Relaxed surfaces of Ti7MoN8 (Fm-3m)

Miller indices refer to the conventional cell with roughly a = 8.5 Å. A slab's termination, or an adsorbate's site, needn't be the most stable one. Unless it was free, the lattice is the bulk crystal's, which may come from another functional.

A (100) slab with MoN4Ti3 beyond the crystal's formula (Mo3N20Ti17), relaxed in r2SCAN:
40
Lattice="5.9989 0 0 0 5.9989 0 0 0 23.1837" pbc="T T F"
N 1.475 1.475 7.284
N 4.524 1.475 7.284
N 1.475 4.524 7.284
N 4.524 4.524 7.284
Ti 0 0 7.467
Ti 2.999 0 7.465
Ti 0 2.999 7.465
Mo 2.999 2.999 7.544
N 0 0 9.43
N 2.999 0 9.464
Ti 1.513 1.513 9.47
Ti 4.486 1.513 9.47
N 0 2.999 9.464
Ti 1.513 4.486 9.47
Ti 4.486 4.486 9.47
N 2.999 2.999 9.565
Mo 0 0 11.592
Ti 2.999 0 11.592
N 1.525 1.525 11.592
N 4.474 1.525 11.592
Ti 0 2.999 11.592
Ti 2.999 2.999 11.592
N 1.525 4.474 11.592
N 4.474 4.474 11.592
N 2.999 2.999 13.619
N 2.999 0 13.719
Ti 1.513 1.513 13.714
Ti 4.486 1.513 13.714
N 0 2.999 13.719
Ti 1.513 4.486 13.714
Ti 4.486 4.486 13.714
N 0 0 13.753
Mo 2.999 2.999 15.639
Ti 0 0 15.717
Ti 2.999 0 15.719
Ti 0 2.999 15.719
N 1.475 1.475 15.9
N 4.524 1.475 15.9
N 1.475 4.524 15.9
N 4.524 4.524 15.9

A (100) slab with N4Ti4 beyond the crystal's formula (Mo2N20Ti18), relaxed in r2SCAN:
40
Lattice="5.9989 0 0 0 5.9989 0 0 0 23.2716" pbc="T T F"
N 0 0 7.202
N 2.999 0 7.381
N 0 2.999 7.381
N 2.999 2.999 7.366
Ti 1.485 1.485 7.52
Ti 4.514 1.485 7.52
Ti 1.485 4.514 7.52
Ti 4.514 4.514 7.52
Mo 0 0 9.438
Ti 2.999 0 9.544
N 1.529 1.529 9.516
N 4.47 1.529 9.516
Ti 0 2.999 9.544
Ti 2.999 2.999 9.499
N 1.529 4.47 9.516
N 4.47 4.47 9.516
N 0 0 11.64
N 2.999 0 11.636
Ti 1.5 1.5 11.636
Ti 4.499 1.5 11.636
N 0 2.999 11.636
N 2.999 2.999 11.631
Ti 1.5 4.499 11.636
Ti 4.499 4.499 11.636
Ti 2.999 0 13.728
Ti 0 2.999 13.728
Ti 0 0 13.773
N 1.47 1.47 13.756
N 4.528 1.47 13.756
Mo 2.999 2.999 13.833
N 1.47 4.528 13.756
N 4.528 4.528 13.756
Ti 1.514 1.514 15.751
Ti 4.484 1.514 15.751
Ti 1.514 4.484 15.751
Ti 4.484 4.484 15.751
N 0 0 15.906
N 2.999 0 15.89
N 0 2.999 15.89
N 2.999 2.999 16.069

A (100) slab with N24Ti22 beyond the crystal's formula (Mo2N40Ti36), relaxed in r2SCAN:
78
Lattice="5.9989 0 0 0 11.9977 0 0 0 23.2716" pbc="T T F"
N 0 0 7.208
N 0 5.998 7.274
N 0 3.009 7.394
N 2.999 3.004 7.408
N 2.999 5.999 7.418
N 0 8.985 7.408
N 2.999 8.985 7.389
N 2.999 11.991 7.388
Ti 1.481 1.498 7.53
Ti 4.518 1.498 7.53
Ti 1.48 10.503 7.517
Ti 4.519 10.503 7.517
Ti 1.468 4.535 7.573
Ti 4.531 4.535 7.573
Ti 1.465 7.448 7.567
Ti 4.533 7.448 7.567
Mo 0 11.961 9.438
N 1.51 1.517 9.523
N 4.488 1.517 9.523
Ti 0 3.043 9.543
Ti 2.999 2.963 9.524
N 1.543 4.468 9.52
N 4.456 4.468 9.52
Ti 2.999 6.017 9.545
N 1.548 7.538 9.519
N 4.451 7.538 9.519
Ti 0 8.935 9.541
Ti 2.999 9.049 9.507
N 1.517 10.464 9.525
N 4.482 10.464 9.525
Ti 2.999 11.991 9.539
Ti 1.5 1.5 11.636
Ti 4.499 1.5 11.636
N 0 3.008 11.641
N 2.999 3.011 11.625
Ti 1.466 4.541 11.561
Ti 4.532 4.541 11.561
N 2.999 6 11.64
Ti 1.5 7.499 11.636
Ti 4.499 7.499 11.636
N 0 8.997 11.632
N 2.999 8.988 11.576
N 0 11.986 11.646
N 2.999 11.989 11.631
N 0 6.009 11.696
Ti 1.533 10.456 11.71
Ti 4.466 10.456 11.71
Ti 0 0.037 13.747
N 1.489 1.482 13.749
N 4.51 1.482 13.749
Ti 0 3.006 13.732
N 1.482 4.534 13.746
N 4.517 4.534 13.746
Ti 2.999 6.062 13.73
Ti 0 8.98 13.726
Ti 2.999 11.954 13.728
Mo 2.999 3.036 13.834
Ti 0 5.948 13.765
N 1.451 7.459 13.752
N 4.547 7.459 13.752
N 1.457 10.53 13.752
N 4.542 10.53 13.752
Ti 1.518 1.501 15.741
Ti 4.48 1.501 15.741
Ti 1.534 7.549 15.705
Ti 4.465 7.549 15.705
Ti 1.532 10.462 15.698
Ti 4.467 10.462 15.698
Ti 1.52 4.495 15.754
Ti 4.479 4.495 15.754
N 0 3.006 15.884
N 0 6.012 15.883
N 2.999 6.013 15.864
N 0 8.998 15.853
N 0 11.994 15.863
N 2.999 11.988 15.877
N 2.999 8.999 15.997
N 2.999 2.999 16.064
